Relaxed surfaces of WAlTi2 (Fm-3m)

Miller indices refer to the conventional cell with roughly a = 6.3 Å. A slab's termination, or an adsorbate's site, needn't be the most stable one. Unless it was free, the lattice is the bulk crystal's, which may come from another functional.

A (100) slab (5 Al, 10 Ti and 5 W atoms), relaxed in r2SCAN with the first 8 atoms held:
20
Lattice="4.481 0 0 0 4.481 0 0 0 28.9984" pbc="T T F"
W 0 0 12.123
Al 2.24 2.24 12.123
Ti 2.24 0 13.707
Ti 0 2.24 13.707
Al 0 0 15.291
W 2.24 2.24 15.291
Ti 2.24 0 16.876
Ti 0 2.24 16.876
Ti 2.24 0 7.448
Ti 0 2.24 7.448
W 2.24 2.24 8.887
Al 0 0 9.008
Ti 2.24 0 10.558
Ti 0 2.24 10.558
W 0 0 18.391
Al 2.24 2.24 18.501
Ti 2.24 0 20.072
Ti 0 2.24 20.072
W 2.24 2.24 21.465
Al 0 0 21.58

A (110) slab (7 Al, 14 Ti and 7 W atoms), relaxed in r2SCAN:
28
Lattice="4.481 0 0 0 6.3371 0 0 0 28.1829" pbc="T T F"
Ti 2.24 1.53 7.371
Al 0 3.169 7.434
Ti 2.24 4.807 7.371
W 0 0 7.542
Al 2.24 0 9.622
Ti 0 1.553 9.618
W 2.24 3.169 9.581
Ti 0 4.785 9.618
Ti 2.24 1.589 11.846
Al 0 3.169 11.831
Ti 2.24 4.748 11.846
W 0 0 11.88
Al 2.24 0 14.091
Ti 0 1.593 14.091
W 2.24 3.169 14.091
Ti 0 4.744 14.091
W 0 0 16.303
Ti 2.24 1.589 16.337
Ti 2.24 4.748 16.337
Al 0 3.169 16.352
Al 2.24 0 18.561
Ti 0 1.553 18.565
W 2.24 3.169 18.602
Ti 0 4.785 18.565
W 0 0 20.641
Al 0 3.169 20.749
Ti 2.24 1.53 20.812
Ti 2.24 4.807 20.812

A (310) slab (11 Al, 22 Ti and 11 W atoms), relaxed in r2SCAN:
44
Lattice="6.3371 0 0 0 10.0198 0 0 0 24.7598" pbc="T T F"
Al 3.169 0.107 7.45
Ti 1.637 5.001 7.501
Ti 4.7 5.001 7.501
W 0 0.018 7.652
Al 0 2.992 8.313
Ti 1.569 8.059 8.306
Ti 4.768 8.059 8.306
W 3.169 3.136 8.386
W 0 5.979 9.325
Ti 1.565 1.022 9.37
Ti 4.772 1.022 9.37
Al 3.169 6.042 9.449
Al 0 9.031 10.308
Ti 1.595 3.991 10.358
Ti 4.742 3.991 10.358
W 3.169 9.001 10.371
W 0 2.018 11.407
Al 3.169 1.973 11.432
Ti 1.568 7.031 11.364
Ti 4.769 7.031 11.364
Ti 1.546 0 12.38
Ti 4.791 0 12.38
Al 0 5.01 12.38
W 3.169 5.01 12.38
Al 3.169 8.047 13.328
Ti 1.568 2.989 13.395
Ti 4.769 2.989 13.395
W 0 8.002 13.352
W 3.169 1.019 14.389
Ti 1.595 6.028 14.401
Ti 4.742 6.028 14.401
Al 0 0.989 14.451
Al 3.169 3.977 15.311
W 0 4.04 15.435
Ti 1.565 8.998 15.39
Ti 4.772 8.998 15.39
W 3.169 6.884 16.374
Al 0 7.028 16.447
Ti 1.569 1.961 16.454
Ti 4.768 1.961 16.454
W 0 10.002 17.108
Ti 1.637 5.019 17.259
Ti 4.7 5.019 17.259
Al 3.169 9.913 17.31

A (311) slab (14 Al, 28 Ti and 14 W atoms), relaxed in r2SCAN:
56
Lattice="7.7613 0 0 2.5871 8.5804 0 0 0 28.1149" pbc="T T F"
W 7.749 0.007 7.767
Ti 5.337 0.746 7.832
Ti 6.462 5.047 7.971
Al 2.589 1.461 8.373
Al 3.922 5.957 8.373
Ti 7.741 2.351 8.839
Ti 9.018 6.638 8.824
W 5.198 3.149 9.289
W 6.461 7.358 9.255
Ti 2.557 3.911 9.635
Ti 3.852 8.208 9.822
Al 6.493 0.381 10.234
Al 7.749 4.688 10.304
Ti 3.936 1.155 10.656
Ti 5.187 5.453 10.69
W 1.319 1.987 11.192
W 2.569 6.207 11.191
Ti 6.456 2.725 11.674
Ti 7.755 7.032 11.668
Al 3.846 3.509 12.102
Al 5.178 7.81 12.177
Ti 7.758 0.002 12.623
Ti 9.049 4.293 12.63
W 5.174 0.779 13.096
W 6.466 5.074 13.114
Ti 2.603 1.565 13.596
Ti 3.881 5.841 13.572
Al 7.761 2.34 14.057
Al 9.055 6.63 14.057
Ti 5.159 3.115 14.519
Ti 6.468 7.42 14.543
W 2.587 3.902 15.019
W 3.882 8.187 15.001
Ti 6.474 0.387 15.485
Ti 7.765 4.679 15.492
Al 5.171 5.451 15.938
Al 3.916 1.171 16.013
Ti 1.305 1.955 16.441
Ti 2.594 6.228 16.447
W 6.442 2.693 16.923
W 7.78 7.053 16.924
Ti 5.162 7.807 17.425
Ti 3.825 3.525 17.459
Al 2.6 8.572 17.811
Al 9.029 4.3 17.881
Ti 6.496 5.053 18.293
Ti 5.204 0.769 18.48
W 2.563 1.531 18.826
W 3.887 5.903 18.86
Ti 7.781 2.329 19.276
Ti 9.091 6.622 19.29
Al 5.173 3.219 19.742
Al 6.427 7.304 19.742
Ti 3.887 8.213 20.144
Ti 2.424 3.934 20.283
W 7.773 4.673 20.348

A (331) slab (14 Al, 28 Ti and 14 W atoms), relaxed in r2SCAN:
56
Lattice="8.9619 0 0 2.2405 9.7661 0 0 0 24.9167" pbc="T T F"
Al 4.484 2.92 7.628
Ti 2.139 1.534 7.827
Ti 6.826 1.533 7.825
W 8.959 0.021 8.322
W 4.487 0.121 8.256
Ti 8.949 8.331 8.446
Ti 4.499 8.331 8.454
Al 2.226 6.713 8.839
Al 6.736 6.756 8.865
Ti 8.956 5.083 9.098
Ti 4.486 5.196 9.14
W 2.294 3.613 9.571
W 6.671 3.615 9.576
Ti 8.96 2.133 9.893
Ti 4.484 2.038 10.042
Al 2.228 0.542 10.328
Al 6.737 0.542 10.328
Ti 2.238 8.753 10.639
Ti 6.727 8.767 10.672
W 8.959 7.159 10.938
W 4.484 7.19 10.958
Ti 2.24 5.62 11.331
Ti 6.722 5.634 11.344
Al 8.959 4.154 11.718
Al 4.484 4.16 11.758
Ti 2.243 2.606 12.11
Ti 6.719 2.61 12.114
W 8.959 1.043 12.418
W 4.484 1.013 12.498
Ti 4.478 9.216 12.806
Ti 8.964 9.212 12.802
Al 2.238 7.662 13.159
Al 6.724 7.668 13.198
Ti 4.481 6.202 13.585
Ti 8.962 6.188 13.573
W 2.237 4.632 13.958
W 6.724 4.663 13.979
Ti 8.957 3.055 14.245
Ti 4.484 3.069 14.278
Al 2.253 1.514 14.589
Al 6.706 1.514 14.589
Ti 8.959 0.018 14.875
Ti 6.723 9.689 15.023
W 4.428 8.209 15.345
W 9.013 8.207 15.341
Ti 2.236 6.626 15.777
Ti 6.728 6.74 15.819
Al 4.495 5.109 16.077
Al 8.947 5.066 16.052
Ti 2.223 3.491 16.462
Ti 6.735 3.491 16.471
W 4.483 2.035 16.595
W 8.956 1.935 16.661
Ti 2.342 0.522 17.09
Ti 6.617 0.523 17.092
Al 2.237 8.902 17.288

A (531) slab (20 Al, 40 Ti and 20 W atoms), relaxed in r2SCAN:
80
Lattice="7.7613 0 0 2.5871 15.3054 0 0 0 25.4516" pbc="T T F"
W 0.076 0.112 7.745
Ti 2.524 0.825 7.703
Ti 3.831 8.515 7.814
Al 5.194 1.698 8.006
Al 6.353 9.44 8.001
Ti 7.795 2.58 8.191
Ti 9.068 10.232 8.252
W 3.821 10.939 8.504
W 2.583 3.435 8.59
Ti 5.079 4.366 8.654
Ti 6.46 12.063 8.69
Al 9.093 12.909 8.906
Al 7.76 5.209 9.027
Ti 2.624 6.123 9.249
Ti 3.928 13.779 9.253
W 5.145 7.016 9.53
W 6.469 14.639 9.519
Ti 7.785 7.871 9.704
Ti 6.513 0.202 9.817
Al 1.282 1.066 10.073
Al 2.584 8.746 10.17
Ti 3.853 1.934 10.316
Ti 5.13 9.597 10.346
W 7.755 10.487 10.524
W 6.449 2.861 10.575
Ti 2.606 11.376 10.826
Ti 1.305 3.69 10.854
Al 3.876 4.566 11.103
Al 5.201 12.243 11.14
Ti 7.754 13.138 11.332
Ti 6.432 5.472 11.372
W 1.281 6.362 11.599
W 2.595 13.99 11.684
Ti 5.184 14.857 11.924
Ti 3.887 7.195 11.953
Al 5.191 0.431 12.235
Al 6.492 8.07 12.188
Ti 7.765 1.327 12.458
Ti 9.04 8.966 12.484
W 2.595 2.184 12.729
W 3.873 9.842 12.723
Ti 5.189 3.06 12.967
Ti 6.464 10.699 12.994
Al 9.038 11.594 13.216
Al 7.737 3.956 13.264
Ti 2.58 4.83 13.498
Ti 3.871 12.474 13.527
W 6.46 13.341 13.767
W 5.187 5.664 13.853
Ti 7.797 6.554 14.08
Ti 9.062 14.193 14.12
Al 2.592 7.46 14.349
Al 3.854 15.088 14.312
Ti 3.861 0.65 14.626
Ti 5.163 8.336 14.598
W 6.474 1.539 14.928
W 7.78 9.164 14.876
Ti 1.338 2.429 15.106
Ti 2.615 10.092 15.136
Al 3.884 3.28 15.281
Al 5.186 10.96 15.379
Ti 7.716 11.824 15.634
Ti 6.444 4.154 15.748
W 1.323 5.009 15.922
W 2.586 12.692 15.932
Ti 3.844 5.903 16.203
Ti 5.126 13.552 16.198
Al 6.469 6.817 16.425
Al 7.723 14.422 16.546
Ti 1.389 7.659 16.797
Ti 2.595 15.268 16.762
W 2.646 1.086 16.948
W 3.884 8.59 16.862
Ti 5.161 1.793 17.199
Ti 6.434 9.446 17.261
Al 9.035 10.328 17.445
Al 7.876 2.586 17.451
Ti 2.637 3.511 17.638
Ti 3.944 11.201 17.749
W 6.392 11.914 17.707

A (531) slab (10 Al, 20 Ti and 10 W atoms), relaxed in r2SCAN with the first 16 atoms held:
40
Lattice="7.7613 0 0 -1.2935 7.6527 0 0 0 25.1838" pbc="T T F"
Ti 6.468 6.341 10.583
Al 6.468 1.093 10.851
Ti 5.174 3.498 11.119
W 3.881 5.904 11.387
Ti 3.881 0.656 11.655
Al 2.587 3.061 11.922
Ti 1.294 5.466 12.19
W 1.294 0.219 12.458
Ti 0 2.624 12.726
Al 6.468 5.029 12.994
Ti 5.174 7.434 13.261
W 5.174 2.186 13.529
Ti 3.881 4.592 13.797
Al 2.587 6.997 14.065
Ti 2.587 1.749 14.333
W 1.294 4.154 14.6
Ti 2.586 0.4 7.534
Al 1.269 2.746 7.743
Ti 0.055 5.28 7.967
W -1.117 7.618 8.27
Ti 6.42 2.33 8.414
Al 5.229 4.813 8.714
Ti 3.87 7.238 8.997
W 3.863 1.921 9.266
Ti 2.6 4.408 9.451
Al 1.278 6.779 9.878
Ti 1.314 1.494 10.076
W 0.01 3.932 10.24
Ti -0.028 6.587 14.883
Al -0.007 1.327 15.116
Ti 6.473 3.677 15.385
W 5.156 6.109 15.652
Ti 5.2 0.828 15.933
Al 3.914 3.261 16.217
Ti 2.555 5.729 16.513
W 2.492 0.428 16.622
Ti 1.28 2.807 16.999
Al -0.045 5.222 17.194
Ti 7.714 0.053 17.478
W 6.61 2.354 17.451

A (210) slab (16 Al, 32 Ti and 16 W atoms), relaxed in r2SCAN:
64
Lattice="6.3371 0 0 0 14.1701 0 0 0 26.0761" pbc="T T F"
Ti 1.526 2.097 7.531
Ti 4.811 2.097 7.531
Al 3.169 0.037 8.141
W 0 0.16 8.215
Al 0 7.208 8.187
W 3.169 7.124 8.372
Ti 1.609 5.041 8.726
Ti 4.728 5.041 8.726
Ti 1.54 12.044 8.783
Ti 4.797 12.044 8.783
Al 3.169 9.911 9.411
W 3.169 2.823 9.452
W 0 9.965 9.468
Al 0 2.905 9.596
Ti 1.558 0.726 10.229
Ti 4.779 0.726 10.229
Ti 1.597 7.832 10.234
Ti 4.74 7.832 10.234
W 0 5.656 10.91
Al 3.169 5.714 10.862
Al 0 12.743 10.911
W 3.169 12.747 10.862
Ti 1.612 3.576 11.621
Ti 4.725 3.576 11.621
Ti 1.56 10.609 11.561
Ti 4.777 10.609 11.561
W 0 1.449 12.344
Al 3.169 1.413 12.356
Al 0 8.489 12.422
W 3.169 8.516 12.379
Ti 1.602 6.381 13.041
Ti 4.735 6.381 13.041
Ti 1.566 13.457 13.035
Ti 4.771 13.457 13.035
W 3.169 4.219 13.732
Al 0 4.255 13.72
W 0 11.322 13.697
Al 3.169 11.349 13.654
Ti 1.557 2.092 14.455
Ti 4.78 2.092 14.455
Ti 1.609 9.229 14.516
Ti 4.728 9.229 14.516
W 3.169 0.012 15.166
W 0 7.091 15.214
Al 3.169 7.096 15.165
Al 0 14.124 15.214
Ti 1.611 4.942 15.847
Ti 4.726 4.942 15.847
Ti 1.571 12.006 15.842
Ti 4.766 12.006 15.842
Al 3.169 2.763 16.48
W 0 2.845 16.624
W 3.169 9.873 16.608
Al 0 9.927 16.665
Ti 1.629 7.795 17.293
Ti 4.708 7.795 17.293
Ti 1.56 0.627 17.35
Ti 4.777 0.627 17.35
W 0 12.714 17.704
W 3.169 5.508 17.862
Al 0 5.631 17.935
Al 3.169 12.63 17.889
Ti 1.643 3.571 18.545
Ti 4.694 3.571 18.545

A (210) slab (8 Al, 16 Ti and 8 W atoms), relaxed in r2SCAN with the first 12 atoms held:
32
Lattice="6.3371 0 0 -3.1685 7.085 0 0 0 25.3676" pbc="T T F"
W 0 5.668 10.913
Al 3.169 5.668 10.913
Ti -1.584 3.543 11.621
Ti 1.584 3.543 11.621
W 0 1.417 12.33
Al 3.169 1.417 12.33
Ti -1.584 6.377 13.038
Ti 1.584 6.377 13.038
Al 0 4.251 13.747
W 3.169 4.251 13.747
Ti 1.584 2.126 14.455
Ti 4.753 2.126 14.455
Ti 1.519 2.132 7.509
Ti 4.818 2.132 7.509
Al 3.169 0.044 8.069
W 0 0.206 8.164
Ti -1.578 4.978 8.782
Ti 1.578 4.978 8.782
W 3.169 2.868 9.451
Al 0 2.849 9.592
Ti 1.564 0.717 10.208
Ti 4.773 0.717 10.208
W 3.169 0.008 15.139
Al 3.169 7.074 15.173
Ti -1.598 4.951 15.865
Ti 1.598 4.951 15.865
W 0 2.843 16.554
Al 3.169 2.836 16.572
Ti 1.538 0.672 17.292
Ti 4.799 0.672 17.292
W 3.169 5.712 17.703
Al 0 5.61 17.898

A (111) slab (8 Al, 16 Ti and 8 W atoms), relaxed in r2SCAN:
32
Lattice="4.481 0 0 0 7.7613 0 0 0 29.3748" pbc="T T F"
Al 0 2.624 7.646
Ti 2.24 1.142 8.222
Ti 0 5.319 8.273
W 2.24 3.827 9.164
W 0 0.066 9.302
Ti 2.24 6.429 9.958
Ti 0 2.621 10.193
Al 2.24 1.253 10.987
Al 0 5.22 11.003
Ti 2.24 3.885 11.932
Ti 0 0.007 11.975
W 2.24 6.464 12.848
W 0 2.597 12.88
Ti 2.24 1.282 13.753
Ti 0 5.182 13.756
Al 2.24 3.887 14.671
Al 0 7.755 14.704
Ti 0 2.598 15.622
Ti 2.24 6.46 15.619
W 2.24 1.284 16.495
W 0 5.178 16.527
Ti 2.24 3.873 17.4
Ti 0 7.757 17.443
Al 0 2.628 18.388
Al 2.24 6.422 18.372
Ti 2.24 1.26 19.181
Ti 0 5.213 19.417
W 2.24 3.814 20.072
W 0 0.054 20.211
Ti 2.24 6.323 21.102
Ti 0 2.739 21.153
Al 2.24 1.257 21.729

A (331) slab (7 Al, 14 Ti and 7 W atoms), relaxed in r2SCAN with the first 10 atoms held:
28
Lattice="4.481 0 0 2.2405 9.7661 0 0 0 24.5533" pbc="T T F"
W 4.481 7.196 10.641
Ti 2.24 5.654 11.005
Al 4.481 4.112 11.368
Ti 2.24 2.57 11.731
W 4.481 1.028 12.095
Ti 4.481 9.252 12.458
Al 2.24 7.71 12.822
Ti 4.481 6.168 13.185
W 2.24 4.626 13.549
Ti 4.481 3.084 13.912
Ti 2.24 1.607 7.527
W 4.481 0.065 7.952
Ti 4.481 8.319 8.109
Al 2.24 6.69 8.506
Ti 4.481 5.077 8.747
W 2.24 3.611 9.3
Ti 4.481 2.091 9.538
Al 2.24 0.521 9.968
Ti 2.24 8.752 10.285
Al 2.24 1.544 14.248
Ti 4.481 0.023 14.546
W 4.481 8.212 15.077
Ti 2.24 6.635 15.367
Al 4.481 5.1 15.717
Ti 2.24 3.533 16.098
W 4.481 2.007 16.303
Ti 2.24 0.642 16.822
Al 2.24 8.876 16.918

A (311) slab (7 Al, 14 Ti and 7 W atoms), relaxed in r2SCAN with the first 10 atoms held:
28
Lattice="4.481 0 0 -2.2405 7.4309 0 0 0 27.6372" pbc="T T F"
Ti 0 5.404 11.669
Al 0 2.702 12.147
Ti 0 0 12.624
W 2.24 4.729 13.102
Ti 2.24 2.027 13.58
Al 0 6.755 14.057
Ti 0 4.053 14.535
W 0 1.351 15.013
Ti 2.24 6.08 15.49
Al 2.24 3.378 15.968
W 0 0.016 7.724
Ti 2.24 4.889 7.824
Al 2.24 1.978 8.322
Ti 0 6.711 8.887
W 0 4.065 9.252
Ti 0 1.342 9.758
Al 2.24 6.106 10.238
Ti 2.24 3.419 10.626
W 2.24 0.694 11.252
Ti 2.24 0.682 16.425
W 0 5.402 16.996
Ti 0 2.653 17.395
Al 2.24 7.426 17.808
Ti 2.24 4.765 18.427
W 2.24 1.962 18.839
Ti 0 6.776 19.258
Al 0 3.955 19.711
Ti 0 1.292 20.147
